Relaxed structures from a DFT study of these cases:
- MoO2Cl2 adsorbed on a full inhibitor layer of butanethiol (bound by BuSH → C4H9S* + ½ H2; 5.7 per nm²) on bare Ru(0001)
- the reaction MoO2Cl2 → MoOCl2* + O* at a full inhibitor layer of butanethiol (bound by BuSH → C4H9S* + ½ H2; 5.7 per nm²) on bare Ru(0001)
- the reaction [C4H9S]* + MoO2Cl2 → Cl* + [C4H9S]MoO2Cl* at a full inhibitor layer of butanethiol (bound by BuSH → C4H9S* + ½ H2; 5.7 per nm²) on bare Ru(0001)
- MoO2Cl2 adsorbed on a full inhibitor layer of butanethiol (bound by BuSH → C4H9S* + ½ H2; 5.7 per nm²), less one molecule per cell, on bare Ru(0001)
- the reaction MoO2Cl2 → MoO2Cl2* (between the inhibitors) at a full inhibitor layer of butanethiol (bound by BuSH → C4H9S* + ½ H2; 5.7 per nm²), less one molecule per cell, on bare Ru(0001)
- the reaction MoO2Cl2 → MoOCl2* + O* at a full inhibitor layer of butanethiol (bound by BuSH → C4H9S* + ½ H2; 5.7 per nm²), less one molecule per cell, on bare Ru(0001)
- the reaction [C4H9S]* + MoO2Cl2 → Cl* + [C4H9S]MoO2Cl* at a full inhibitor layer of butanethiol (bound by BuSH → C4H9S* + ½ H2; 5.7 per nm²), less one molecule per cell, on bare Ru(0001)

They can include metastable forms and reference structures, such as a clean host or a free molecule. Learned potentials proposed many of the starting structures, and made any amorphous part.

A slab (C36Cl2H81MoO2Ru100S9), relaxed in r2SCAN+rVV10 with the first 50 atoms held:
231
Lattice="13.485 0 0 -6.7425 11.6784 0 0 0 30" pbc="T T F"
Ru 0 1.557 6
Ru 2.697 1.557 6
Ru 5.394 1.557 6
Ru 8.091 1.557 6
Ru 10.788 1.557 6
Ru -1.349 3.893 6
Ru 1.348 3.893 6
Ru 4.045 3.893 6
Ru 6.742 3.893 6
Ru 9.439 3.893 6
Ru -2.697 6.229 6
Ru 0 6.229 6
Ru 2.697 6.229 6
Ru 5.394 6.229 6
Ru 8.091 6.229 6
Ru -4.046 8.564 6
Ru -1.349 8.564 6
Ru 1.348 8.564 6
Ru 4.045 8.564 6
Ru 6.742 8.564 6
Ru -5.394 10.9 6
Ru -2.697 10.9 6
Ru 0 10.9 6
Ru 2.697 10.9 6
Ru 5.394 10.9 6
Ru 1.348 0.779 8.126
Ru 4.045 0.779 8.126
Ru 6.742 0.779 8.126
Ru 9.439 0.779 8.126
Ru 12.136 0.779 8.126
Ru 0 3.114 8.126
Ru 2.697 3.114 8.126
Ru 5.394 3.114 8.126
Ru 8.091 3.114 8.126
Ru 10.788 3.114 8.126
Ru -1.349 5.45 8.126
Ru 1.348 5.45 8.126
Ru 4.045 5.45 8.126
Ru 6.742 5.45 8.126
Ru 9.439 5.45 8.126
Ru -2.697 7.786 8.126
Ru 0 7.786 8.126
Ru 2.697 7.786 8.126
Ru 5.394 7.786 8.126
Ru 8.091 7.786 8.126
Ru -4.046 10.121 8.126
Ru -1.349 10.121 8.126
Ru 1.348 10.121 8.126
Ru 4.045 10.121 8.126
Ru 6.742 10.121 8.126
Ru 8.092 1.546 10.224
Ru 10.786 1.548 10.225
Ru -0.021 1.554 10.25
Ru -1.351 3.884 10.25
Ru 1.355 3.877 10.247
Ru 4.047 3.897 10.25
Ru 6.732 3.905 10.239
Ru 9.45 3.897 10.247
Ru -2.704 6.239 10.231
Ru -0.013 6.222 10.22
Ru 2.711 6.232 10.248
Ru 5.407 6.243 10.232
Ru 1.362 8.562 10.226
Ru -5.402 10.9 10.198
Ru -2.695 10.908 10.243
Ru 2.711 10.899 10.243
Ru 5.385 1.548 10.26
Ru 2.716 1.562 10.254
Ru 8.093 6.24 10.254
Ru -4.039 8.553 10.258
Ru -1.377 8.566 10.267
Ru 4.066 8.562 10.26
Ru 6.751 8.562 10.278
Ru 0.001 10.901 10.254
Ru 5.388 10.925 10.288
Ru 1.309 0.795 12.241
Ru 0.009 7.78 12.248
Ru 6.812 0.754 12.312
Ru 9.418 0.769 12.278
Ru 5.394 3.102 12.312
Ru 8.08 3.14 12.276
Ru 10.779 3.136 12.312
Ru -0.009 3.157 12.319
Ru 2.699 3.159 12.343
Ru -1.331 5.423 12.28
Ru 1.35 5.442 12.271
Ru 6.777 5.441 12.319
Ru 4.057 5.451 12.296
Ru 9.451 5.461 12.301
Ru 2.697 7.764 12.311
Ru 1.37 10.116 12.305
Ru 4.069 10.086 12.343
Ru 6.777 10.12 12.299
Ru -4.003 10.192 12.311
Ru 5.414 7.787 12.355
Ru 8.091 7.822 12.368
Ru -1.28 10.105 12.369
Ru 4.015 0.765 12.465
Ru -2.662 7.783 12.464
Ru 12.166 0.778 12.579
S 10.542 1.591 14.05
S 1.261 8.503 14.002
S 5.505 1.564 14.061
S 7.99 4.551 14.117
O -3.661 11.26 14.058
S 0.234 0.213 14.19
S -0.221 4.566 14.165
S 3.609 4.354 14.259
S 4.493 8.807 14.295
O -1.138 10.058 14.413
Mo -2.877 9.588 14.468
S 8.286 8.571 14.586
Cl -2.256 7.214 14.801
H 1.642 1.76 15.344
H 6.398 3.43 15.475
H -2.237 4.784 15.467
H 1.806 5.473 15.454
H 3.342 6.372 15.49
H 3.16 11.502 15.469
C 9.861 0.902 15.629
H 8.807 1.197 15.596
C 0.697 1.29 15.63
C 2.883 5.385 15.606
H 8.682 6.484 15.638
H 3.912 0.784 15.658
C 4.731 1.497 15.743
H -0.065 2.062 15.704
H -1.48 3.208 15.685
C -1.289 4.277 15.654
C 7.07 4.258 15.694
H 6.982 6.968 15.655
H 6.374 9.513 15.688
H 4.321 2.505 15.848
H 6.459 5.147 15.849
C 0.956 8.422 15.818
C 5.291 9.469 15.827
C 7.999 7.304 15.862
H -0.096 8.14 15.899
H 0.787 10.54 15.87
H 4.923 10.493 15.927
H 1.587 7.614 16.192
C 1.23 9.753 16.485
H 2.311 9.925 16.505
H 5.928 0.082 16.806
H 8.32 2.946 16.849
H 8.884 4.601 16.804
H -0.397 5.855 16.791
H -5.127 11.401 16.766
C 0.82 0.463 16.892
C 5.644 1.131 16.893
H 11.61 1.078 16.867
C 10.548 1.347 16.899
H 6.562 1.728 16.885
C 7.981 3.986 16.876
C 3.227 4.748 16.941
C -0.599 4.783 16.903
H 5.314 7.615 16.92
Cl -2.91 10.02 16.875
H 10.498 2.435 16.987
H 2.756 3.759 17.003
H 0.372 4.286 17.012
H 4.31 4.574 16.993
H 3.8 8.48 17.027
C 4.886 8.62 17.024
H 6.639 11.579 17.065
C 8.165 7.798 17.299
H 8.228 8.889 17.322
H -3.202 7.453 17.476
H -0.418 9.626 17.849
H 2.005 1.933 17.923
H 7.269 7.528 17.864
C 0.658 9.822 17.899
H -2.442 4.949 17.99
H 9.277 6.132 18.048
C -4.115 7.22 18.029
H 3.126 11.306 17.997
C 9.901 0.713 18.128
H 3.94 0.804 18.138
C 1.114 1.326 18.116
C 2.802 5.59 18.136
H 1.723 5.766 18.089
H 3.276 6.572 18.067
H 8.853 1.032 18.186
C 4.878 1.362 18.197
H 6.339 3.693 18.236
C 7.271 4.266 18.2
C -1.437 4.549 18.156
H 6.979 5.323 18.223
H 0.291 2.035 18.276
H 4.604 2.421 18.266
H -1.553 3.473 18.315
H 6.366 9.546 18.29
H 0.763 10.85 18.255
C 5.321 9.234 18.357
H 4.747 10.149 18.533
H 1.195 7.839 18.618
C 1.319 8.886 18.898
H 2.392 9.085 18.967
H -4.593 11.453 19.213
H -0.723 6.266 19.272
C 1.33 0.483 19.366
H 11.677 0.749 19.368
C 10.628 1.054 19.42
H 8.383 2.877 19.438
C 8.119 3.936 19.42
H 9.05 4.508 19.428
C -0.832 5.185 19.399
H 5.718 7.366 19.391
C 5.629 0.938 19.45
H 6.626 1.387 19.494
H 4.241 4.793 19.548
C 3.16 4.937 19.463
C -4.016 7.744 19.453
C 5.152 8.29 19.541
H -3.884 8.829 19.452
H -0.995 11.532 19.483
H 10.607 2.128 19.618
H 2.688 3.954 19.557
H 0.158 4.772 19.612
H -6.306 11.579 19.606
H 4.108 8.007 19.689
H 0.894 9.011 19.897
H -3.169 7.304 19.986
H 8.562 7.515 20.021
H 1.571 1.1 20.234
H 10.175 0.548 20.276
H 7.584 4.159 20.346
H -1.458 5.014 20.278
H 2.837 5.546 20.31
H 5.09 1.242 20.35
H 5.507 8.749 20.465

A slab (C36H81Ru100S9), relaxed in r2SCAN+rVV10 with the first 50 atoms held:
226
Lattice="13.485 0 0 -6.7425 11.6784 0 0 0 27.5" pbc="T T F"
Ru 0 1.557 6
Ru 2.697 1.557 6
Ru 5.394 1.557 6
Ru 8.091 1.557 6
Ru 10.788 1.557 6
Ru -1.349 3.893 6
Ru 1.348 3.893 6
Ru 4.045 3.893 6
Ru 6.742 3.893 6
Ru 9.439 3.893 6
Ru -2.697 6.229 6
Ru 0 6.229 6
Ru 2.697 6.229 6
Ru 5.394 6.229 6
Ru 8.091 6.229 6
Ru -4.046 8.564 6
Ru -1.349 8.564 6
Ru 1.348 8.564 6
Ru 4.045 8.564 6
Ru 6.742 8.564 6
Ru -5.394 10.9 6
Ru -2.697 10.9 6
Ru 0 10.9 6
Ru 2.697 10.9 6
Ru 5.394 10.9 6
Ru 1.348 0.779 8.126
Ru 4.045 0.779 8.126
Ru 6.742 0.779 8.126
Ru 9.439 0.779 8.126
Ru 12.136 0.779 8.126
Ru 0 3.114 8.126
Ru 2.697 3.114 8.126
Ru 5.394 3.114 8.126
Ru 8.091 3.114 8.126
Ru 10.788 3.114 8.126
Ru -1.349 5.45 8.126
Ru 1.348 5.45 8.126
Ru 4.045 5.45 8.126
Ru 6.742 5.45 8.126
Ru 9.439 5.45 8.126
Ru -2.697 7.786 8.126
Ru 0 7.786 8.126
Ru 2.697 7.786 8.126
Ru 5.394 7.786 8.126
Ru 8.091 7.786 8.126
Ru -4.046 10.121 8.126
Ru -1.349 10.121 8.126
Ru 1.348 10.121 8.126
Ru 4.045 10.121 8.126
Ru 6.742 10.121 8.126
Ru 8.084 1.549 10.241
Ru 2.697 1.557 10.223
Ru 5.4 1.55 10.238
Ru -1.35 3.89 10.243
Ru 1.346 3.883 10.25
Ru 9.442 3.875 10.242
Ru -2.693 6.232 10.245
Ru 0.001 6.232 10.241
Ru 2.711 6.237 10.25
Ru 5.399 6.226 10.228
Ru 8.08 6.236 10.247
Ru -4.05 8.564 10.242
Ru -1.351 8.561 10.236
Ru 1.349 8.564 10.245
Ru -2.699 10.902 10.238
Ru 10.778 1.548 10.254
Ru 0.003 1.556 10.265
Ru 4.049 3.891 10.255
Ru 6.737 3.895 10.254
Ru 4.057 8.563 10.254
Ru 6.737 8.567 10.268
Ru -5.397 10.907 10.256
Ru 0.008 10.903 10.259
Ru 2.703 10.896 10.284
Ru 5.394 10.902 10.261
Ru 1.364 0.778 12.312
Ru 4.057 0.779 12.288
Ru 6.755 0.758 12.342
Ru 9.428 0.777 12.334
Ru 12.089 0.764 12.338
Ru 0.008 3.104 12.321
Ru 2.7 3.116 12.314
Ru 5.39 3.107 12.325
Ru 10.817 3.145 12.322
Ru 8.1 3.152 12.291
Ru 4.025 5.422 12.305
Ru 6.725 5.436 12.33
Ru 9.432 5.426 12.297
Ru -1.344 5.488 12.3
Ru 1.375 5.461 12.299
Ru -2.662 7.77 12.31
Ru -0.022 7.78 12.303
Ru 2.667 7.794 12.324
Ru 5.385 7.766 12.309
Ru 8.078 7.785 12.315
Ru -4.015 10.124 12.32
Ru -1.348 10.125 12.265
Ru 1.332 10.147 12.328
Ru 6.749 10.172 12.345
Ru 4.097 10.077 12.353
S -1.333 4.02 14.045
S -4.014 8.502 13.995
S 5.353 1.508 14.078
S 2.721 4.604 14.124
S 8.059 4.67 14.101
S 1.249 8.498 14.06
S 10.648 1.01 14.274
S 4.632 8.54 14.341
S -5.716 11.381 14.316
H 6.574 7.55 15.315
H 4.705 4.35 15.433
H 6.681 9.313 15.419
H 3.039 10.697 15.387
H -0.622 1.126 15.458
H 3.481 1.435 15.542
H 1.021 1.765 15.517
H 7.099 3.041 15.548
H -2.439 11.549 15.472
C 0.421 0.857 15.639
C 4.457 0.945 15.604
C 3.766 4.875 15.633
H 3.97 5.951 15.648
H 1.541 6.736 15.609
C 6.021 8.457 15.576
H 8.86 3.084 15.681
C 7.96 3.703 15.669
H -2.788 4.865 15.708
C 1.028 7.696 15.712
C 3.741 11.48 15.67
C -1.997 4.11 15.756
H -2.294 7.117 15.778
H -0.044 7.506 15.793
C -3.988 8.402 15.829
H 4.728 11.03 15.798
H 11.028 3.129 15.902
H 8.74 7.657 16.082
H -1.895 8.785 16.146
H -4.322 9.381 16.183
C -2.625 7.991 16.35
H -0.131 3.71 16.736
H -0.569 5.411 16.715
H 2.62 8.694 16.737
H 8.992 0.854 16.806
H 2.879 3.324 16.832
C -0.976 4.4 16.835
C 10.045 0.562 16.913
H 6.16 0.757 16.898
C 5.194 1.279 16.882
H 5.418 2.351 16.905
C 3.087 4.399 16.904
C 7.844 4.595 16.887
H 6.89 5.138 16.852
H 8.633 5.358 16.862
C 1.551 8.508 16.878
H 1.057 9.487 16.903
C 0.645 0.214 16.996
H 10.612 1.497 16.99
H 2.113 4.889 17.008
C 5.483 8.395 16.995
H 4.763 7.571 17.077
H 6.743 11.012 17.098
H -5.064 11.523 17.052
H 4.922 9.307 17.22
H 7.116 7.274 17.845
C -2.659 7.664 17.844
H 1.025 2.052 18.038
H -3.499 6.986 18.037
C 6.576 8.206 18.045
H 7.315 9.01 17.953
H -2.684 11.538 18.022
C 4.373 0.903 18.111
H -0.64 1.514 18.132
H 3.451 1.494 18.117
H 4.891 4.142 18.051
C 3.943 4.685 18.137
H 4.208 5.748 18.146
H 1.777 6.774 18.123
H -1.755 7.106 18.104
H 2.992 10.491 18.123
C 0.397 1.162 18.163
H 7.213 2.993 18.181
H 8.931 3.308 18.216
C 7.954 3.8 18.185
C -1.614 4.243 18.215
C 1.306 7.761 18.188
C 3.495 11.456 18.205
H 11.481 3.224 18.309
H -2.487 4.901 18.287
H 0.232 7.577 18.286
H 4.562 11.235 18.331
H -3.668 9.465 18.536
H -1.903 9.541 18.606
C -2.767 8.884 18.747
H 8.663 0.76 19.328
H 0.203 3.852 19.324
H -0.268 5.549 19.308
H 6.036 0.493 19.439
C 9.726 0.522 19.43
C 5.128 1.101 19.418
C 3.254 4.325 19.447
C -0.654 4.527 19.36
C 7.766 4.668 19.422
H 6.782 5.145 19.422
C 1.81 8.479 19.432
H 2.894 8.611 19.402
C 0.686 0.513 19.51
H 5.425 2.145 19.549
H 2.951 3.275 19.462
H 8.514 5.465 19.459
C 6.018 8.183 19.462
H 1.356 9.469 19.53
H 1.723 0.172 19.563
H 10.26 1.467 19.568
H 2.356 4.929 19.594
H 5.302 7.366 19.59
H 5.493 9.115 19.69
H 6.788 11.319 19.669
H -2.798 8.598 19.801
H 6.807 8.052 20.206
H 4.518 0.82 20.28
H 0.518 1.206 20.337
H 7.857 4.083 20.339
H -1.139 4.402 20.331
H 3.914 4.493 20.301
H 1.567 7.912 20.334
H 3.11 11.611 20.341

A slab (C36Cl2H81MoO2Ru100S9), relaxed in r2SCAN+rVV10 with the first 50 atoms held:
231
Lattice="13.485 0 0 -6.7425 11.6784 0 0 0 30" pbc="T T F"
Ru 0 1.557 6
Ru 2.697 1.557 6
Ru 5.394 1.557 6
Ru 8.091 1.557 6
Ru 10.788 1.557 6
Ru -1.349 3.893 6
Ru 1.348 3.893 6
Ru 4.045 3.893 6
Ru 6.742 3.893 6
Ru 9.439 3.893 6
Ru -2.697 6.229 6
Ru 0 6.229 6
Ru 2.697 6.229 6
Ru 5.394 6.229 6
Ru 8.091 6.229 6
Ru -4.046 8.564 6
Ru -1.349 8.564 6
Ru 1.348 8.564 6
Ru 4.045 8.564 6
Ru 6.742 8.564 6
Ru -5.394 10.9 6
Ru -2.697 10.9 6
Ru 0 10.9 6
Ru 2.697 10.9 6
Ru 5.394 10.9 6
Ru 1.348 0.779 8.126
Ru 4.045 0.779 8.126
Ru 6.742 0.779 8.126
Ru 9.439 0.779 8.126
Ru 12.136 0.779 8.126
Ru 0 3.114 8.126
Ru 2.697 3.114 8.126
Ru 5.394 3.114 8.126
Ru 8.091 3.114 8.126
Ru 10.788 3.114 8.126
Ru -1.349 5.45 8.126
Ru 1.348 5.45 8.126
Ru 4.045 5.45 8.126
Ru 6.742 5.45 8.126
Ru 9.439 5.45 8.126
Ru -2.697 7.786 8.126
Ru 0 7.786 8.126
Ru 2.697 7.786 8.126
Ru 5.394 7.786 8.126
Ru 8.091 7.786 8.126
Ru -4.046 10.121 8.126
Ru -1.349 10.121 8.126
Ru 1.348 10.121 8.126
Ru 4.045 10.121 8.126
Ru 6.742 10.121 8.126
Ru 0.017 1.565 10.241
Ru 2.704 1.56 10.248
Ru 8.098 1.555 10.187
Ru 1.345 3.875 10.242
Ru 4.052 3.897 10.243
Ru -2.695 6.227 10.234
Ru -0.014 6.225 10.221
Ru 2.714 6.241 10.234
Ru 5.407 6.234 10.229
Ru 8.083 6.225 10.243
Ru -4.05 8.567 10.241
Ru -1.348 8.56 10.218
Ru 1.346 8.573 10.242
Ru 5.395 1.544 10.26
Ru 10.779 1.539 10.263
Ru -1.34 3.898 10.255
Ru 6.741 3.895 10.27
Ru 9.442 3.878 10.27
Ru 4.059 8.569 10.257
Ru 6.733 8.568 10.262
Ru -5.392 10.904 10.251
Ru -2.702 10.902 10.253
Ru 0.016 10.915 10.261
Ru 2.692 10.912 10.312
Ru 5.398 10.9 10.252
Ru 1.355 0.779 12.301
Ru 6.727 0.778 12.347
Ru 12.137 0.785 12.295
Ru -0.042 3.137 12.347
Ru 2.698 3.121 12.31
Ru 5.359 3.094 12.346
Ru 10.831 3.133 12.307
Ru -1.336 5.432 12.33
Ru 4.037 5.436 12.289
Ru 6.724 5.437 12.334
Ru 9.455 5.412 12.306
Ru 1.381 5.462 12.268
Ru -2.668 7.746 12.288
Ru -0.022 7.754 12.274
Ru 2.687 7.781 12.305
Ru 5.407 7.779 12.33
Ru 8.073 7.772 12.301
Ru -4.043 10.093 12.323
Ru -1.373 10.105 12.333
Ru 6.751 10.169 12.337
Ru 4.059 0.79 12.368
Ru 9.475 0.758 12.419
Ru 8.081 3.203 12.362
Ru 1.325 10.11 12.417
Ru 4.093 10.091 12.357
O 8.065 1.628 13.532
S -4.04 8.424 13.999
S 1.266 8.439 14.025
S 2.71 4.781 14.065
S 10.898 1.242 14.181
S 8.08 4.803 14.151
S 4.95 1.798 14.331
S -0.576 4.483 14.325
S 4.584 8.66 14.304
O -1.512 9.764 14.311
S -5.626 11.404 14.317
Mo -0.716 11.337 14.557
H 6.636 9.379 15.416
H 3.466 11.006 15.438
H -0.351 1.3 15.494
H 1.326 1.797 15.489
H 3.26 2.96 15.536
H 7.206 3.008 15.481
H -2.658 4.873 15.482
H 3.368 6.537 15.49
H 5.212 11.303 15.529
C 10.973 0.083 15.612
H 8.96 3.12 15.595
H 11.304 3.177 15.599
C 8.034 3.699 15.638
C 0.667 0.944 15.652
C -1.816 4.201 15.666
C 3.3 5.462 15.679
H 0.517 6.963 15.68
C 0.686 8.043 15.722
C 5.719 8.887 15.744
C 3.938 2.163 15.823
H 4.319 5.076 15.77
H 6.62 6.947 15.827
C -4.145 8.308 15.831
H -0.285 8.534 15.768
Cl 7.807 0.069 15.99
H 3.373 1.25 15.991
H -2.551 6.892 16.003
H 8.509 7.624 15.998
H -4.417 9.317 16.149
H -2.1 8.561 16.347
H 5.175 9.556 16.414
C 6.013 7.589 16.473
C -2.877 7.815 16.495
H 5.086 7.043 16.658
H 1.878 9.519 16.71
Cl -1.925 11.053 16.728
H 1.49 5.641 16.827
C 10.785 0.808 16.925
H 9.83 1.339 16.915
H 2.212 4.058 16.909
C 7.901 4.504 16.912
H 6.937 5.024 16.919
C 2.449 5.126 16.89
H 8.672 5.284 16.935
H 2.482 7.884 16.915
C 1.571 8.485 16.867
C 0.895 0.296 17.008
H 11.565 1.564 17.034
H 5.696 1.841 17.005
C 4.811 2.482 17.026
H 5.164 3.518 16.982
C -1.131 4.47 16.998
H -0.776 5.507 17.026
H -0.239 3.838 17.074
H 6.991 11.094 17.108
H -4.818 11.596 17.05
H 7.354 8.744 17.705
C 6.694 7.879 17.819
H 3.386 10.71 17.93
C -3.075 7.565 17.994
H 1.291 2.118 18.074
H 7.236 2.865 18.132
H 8.965 3.086 18.126
H 10.561 4.854 18.111
H -3.894 6.852 18.133
H 7.343 7.044 18.096
H -0.122 9.007 18.065
C 4.082 11.535 18.115
C 0.664 1.23 18.192
H -0.369 1.588 18.195
H 11.08 3.189 18.16
C 8.017 3.627 18.155
C -2.04 4.218 18.193
H 4.122 4.995 18.243
C 3.161 5.517 18.186
H 3.402 6.582 18.153
C 0.777 8.39 18.17
H 5.079 11.087 18.189
H 3.69 1.193 18.292
C 4.065 2.218 18.331
H 0.429 7.358 18.305
H 3.194 2.871 18.395
H -2.175 7.069 18.372
H -4.188 9.383 18.474
H 4.944 8.861 18.67
C -3.34 8.803 18.844
H -2.478 9.47 18.85
C 5.714 8.14 18.957
H 5.207 7.22 19.256
H 1.797 9.907 19.323
C 10.474 0.536 19.431
H 9.468 0.964 19.39
C 7.926 4.432 19.444
C 2.343 5.235 19.438
H 1.413 5.804 19.437
C 1.564 8.842 19.391
C 0.968 0.551 19.521
H 2.079 4.178 19.518
C -1.351 4.46 19.527
H 6.995 5.006 19.487
H 8.752 5.144 19.528
H 2.507 8.298 19.49
H 2.003 0.201 19.555
H 5.77 1.704 19.559
C 4.92 2.39 19.575
H -0.48 3.809 19.642
H -1.002 5.493 19.613
H 11.173 1.346 19.659
H 5.311 3.407 19.66
H -6.421 11.36 19.67
H 6.226 8.536 19.837
H -3.562 8.515 19.875
H 7.955 3.783 20.322
H 2.898 5.506 20.339
H 0.993 8.688 20.309
H 3.761 11.508 20.263
H 0.813 1.228 20.364
H -2.027 4.268 20.364
H 4.341 2.183 20.478

A slab (C36Cl2H81MoO2Ru100S9), relaxed in r2SCAN+rVV10 with the first 50 atoms held:
231
Lattice="13.485 0 0 -6.7425 11.6784 0 0 0 30" pbc="T T F"
Ru 0 1.557 6
Ru 2.697 1.557 6
Ru 5.394 1.557 6
Ru 8.091 1.557 6
Ru 10.788 1.557 6
Ru -1.349 3.893 6
Ru 1.348 3.893 6
Ru 4.045 3.893 6
Ru 6.742 3.893 6
Ru 9.439 3.893 6
Ru -2.697 6.229 6
Ru 0 6.229 6
Ru 2.697 6.229 6
Ru 5.394 6.229 6
Ru 8.091 6.229 6
Ru -4.046 8.564 6
Ru -1.349 8.564 6
Ru 1.348 8.564 6
Ru 4.045 8.564 6
Ru 6.742 8.564 6
Ru -5.394 10.9 6
Ru -2.697 10.9 6
Ru 0 10.9 6
Ru 2.697 10.9 6
Ru 5.394 10.9 6
Ru 1.348 0.779 8.126
Ru 4.045 0.779 8.126
Ru 6.742 0.779 8.126
Ru 9.439 0.779 8.126
Ru 12.136 0.779 8.126
Ru 0 3.114 8.126
Ru 2.697 3.114 8.126
Ru 5.394 3.114 8.126
Ru 8.091 3.114 8.126
Ru 10.788 3.114 8.126
Ru -1.349 5.45 8.126
Ru 1.348 5.45 8.126
Ru 4.045 5.45 8.126
Ru 6.742 5.45 8.126
Ru 9.439 5.45 8.126
Ru -2.697 7.786 8.126
Ru 0 7.786 8.126
Ru 2.697 7.786 8.126
Ru 5.394 7.786 8.126
Ru 8.091 7.786 8.126
Ru -4.046 10.121 8.126
Ru -1.349 10.121 8.126
Ru 1.348 10.121 8.126
Ru 4.045 10.121 8.126
Ru 6.742 10.121 8.126
Ru 2.705 1.559 10.249
Ru 8.102 1.554 10.194
Ru -1.344 3.894 10.229
Ru 1.348 3.88 10.247
Ru -2.693 6.226 10.237
Ru -0.005 6.234 10.222
Ru 2.712 6.236 10.239
Ru 5.396 6.221 10.221
Ru 8.078 6.227 10.237
Ru -4.051 8.565 10.239
Ru -1.343 8.564 10.221
Ru 1.343 8.575 10.245
Ru 5.394 1.542 10.263
Ru 10.772 1.538 10.27
Ru 0.007 1.557 10.252
Ru 4.048 3.895 10.252
Ru 6.74 3.889 10.27
Ru 9.436 3.874 10.258
Ru 4.055 8.571 10.251
Ru 6.735 8.566 10.253
Ru -5.393 10.904 10.254
Ru -2.701 10.902 10.257
Ru 0.019 10.918 10.268
Ru 2.695 10.915 10.321
Ru 5.398 10.897 10.254
Ru 1.356 0.772 12.304
Ru 12.118 0.763 12.318
Ru 0.007 3.099 12.311
Ru 2.693 3.122 12.315
Ru 10.85 3.161 12.306
Ru 4.018 5.431 12.31
Ru 6.716 5.432 12.325
Ru 9.433 5.424 12.293
Ru -1.343 5.482 12.297
Ru 1.37 5.465 12.278
Ru -2.672 7.752 12.283
Ru -0.018 7.758 12.287
Ru 2.687 7.78 12.3
Ru 5.389 7.768 12.289
Ru 8.076 7.772 12.293
Ru -4.042 10.091 12.326
Ru -1.369 10.108 12.339
Ru 6.753 10.16 12.34
Ru 4.056 0.789 12.372
Ru 6.729 0.781 12.359
Ru 5.36 3.095 12.352
Ru 8.087 3.202 12.363
Ru 1.328 10.114 12.416
Ru 4.098 10.086 12.355
Ru 9.492 0.76 12.451
O 8.077 1.642 13.54
S -4.036 8.404 14.007
S 1.298 8.448 14.035
S -1.332 4.017 14.055
S 2.62 4.775 14.114
S 8.051 4.832 14.15
S 10.896 0.936 14.321
S 4.935 1.801 14.336
S 4.682 8.562 14.31
O -1.502 9.766 14.319
S -5.624 11.357 14.3
Mo -0.72 11.345 14.566
H 6.723 7.68 15.153
H -0.395 1.195 15.471
H 1.268 1.761 15.461
H 7.065 3.118 15.497
H 8.818 3.051 15.548
H 3.364 6.57 15.483
C 6.076 8.471 15.532
H 6.639 9.406 15.508
C 0.639 0.885 15.631
H 3.266 2.979 15.559
C 7.961 3.724 15.627
H 0.599 6.89 15.64
H 3.424 10.672 15.576
H 5.184 10.889 15.626
C -2.054 4.045 15.745
H 10.622 4.777 15.678
H 4.333 5.116 15.727
C 3.309 5.498 15.688
C 0.676 7.979 15.702
H -0.331 8.392 15.711
C 4.224 11.398 15.705
C 3.941 2.177 15.841
C -4.136 8.199 15.833
H 10.999 3.048 15.857
Cl 7.799 0.114 15.992
H 3.37 1.269 16.021
H -2.452 6.889 15.952
H 8.567 7.45 15.973
H -4.486 9.168 16.199
H -2.114 8.572 16.356
C -2.837 7.77 16.478
H 1.707 9.533 16.745
Cl -1.939 11.052 16.738
H -0.2 3.715 16.785
H -0.744 5.39 16.802
C -1.087 4.352 16.868
C 7.954 4.527 16.91
H 8.769 5.259 16.891
H 1.562 5.677 16.938
H 5.106 7.133 16.881
H 2.442 7.949 16.942
C 5.528 8.14 16.909
C 1.486 8.474 16.88
C 0.888 0.256 16.99
C 10.84 0.492 17.007
H 9.909 1.065 16.996
H 5.717 1.85 16.996
C 4.836 2.496 17.029
H 5.194 3.531 16.972
H 2.311 4.102 17.004
H 7.024 5.107 16.981
C 2.53 5.173 16.954
H -4.839 11.517 17.014
H 11.651 1.221 17.074
H 4.699 8.815 17.147
H 6.948 11.088 17.125
H 7.365 7.484 17.835
H 1.394 2.078 18.004
C -3.019 7.463 17.968
C 6.568 8.21 18.025
H -0.27 8.829 18.049
H 7.049 9.193 18.013
H 7.321 2.874 18.131
H 9.051 3.081 18.054
C 8.108 3.631 18.136
H -3.814 6.72 18.09
H 3.523 6.667 18.142
H 3.371 10.483 18.116
C 0.728 1.223 18.158
H -0.286 1.632 18.174
C -1.782 4.112 18.209
H -2.693 4.715 18.246
H 4.284 5.097 18.201
C 3.309 5.598 18.202
C 0.681 8.299 18.167
C 4.117 11.274 18.241
H 3.74 1.221 18.331
H 11.374 3.07 18.252
H -2.102 6.988 18.331
H 0.432 7.239 18.299
H 5.088 10.773 18.317
C 4.118 2.246 18.352
H 3.251 2.901 18.433
H -4.215 9.206 18.508
C -3.326 8.672 18.846
H -2.501 9.385 18.835
H 1.529 9.91 19.331
H 0.003 3.829 19.403
C -0.913 4.422 19.415
C 8.074 4.415 19.44
H -0.625 5.476 19.434
C 5.968 7.953 19.401
C 1.404 8.827 19.398
H 2.044 0.153 19.51
C 10.575 0.365 19.524
C 1.03 0.563 19.496
H 9.6 0.856 19.472
H 5.852 1.738 19.543
H 7.158 5.007 19.518
H 8.915 5.11 19.51
C 2.594 5.325 19.517
H 5.539 6.95 19.464
H 2.397 8.38 19.504
C 5.005 2.429 19.573
H 5.403 3.445 19.635
H 2.352 4.267 19.641
H 1.662 5.887 19.582
H 5.169 8.667 19.621
H 11.329 1.138 19.699
H -6.404 11.416 19.688
H -3.5 8.359 19.879
H 6.723 8.041 20.185
H 0.94 1.27 20.324
H 8.117 3.752 20.306
H -1.441 4.207 20.347
H 0.843 8.613 20.31
H 3.218 5.621 20.363
H 3.829 11.383 20.394
H 4.448 2.235 20.492
